Relaxed structures from a DFT study of NbI4 (Cmc21)

They can include metastable forms and reference structures, such as a clean host or a free molecule. Learned potentials proposed many of the starting structures, and made any amorphous part.

A crystal (NbI4), relaxed in rev-vdW-DF2:
{"group": "Cmc2_1", "cell": {"a": 7.741, "b": 13.292, "c": 14.126}, "sites": [["I", "4a", 0, 0.0135, 0.7101], ["I", "4a", 0, 0.2556, 0.5476], ["I", "4a", 0, 0.2639, 0.0357], ["I", "4a", 0, 0.4934, 0.6991], ["I", "8b", 0.2434, 0.2384, 0.2825], ["I", "8b", 0.2454, 0.0121, 0.9639], ["Nb", "8b", 0.2126, 0.1253, 0.1231]]}
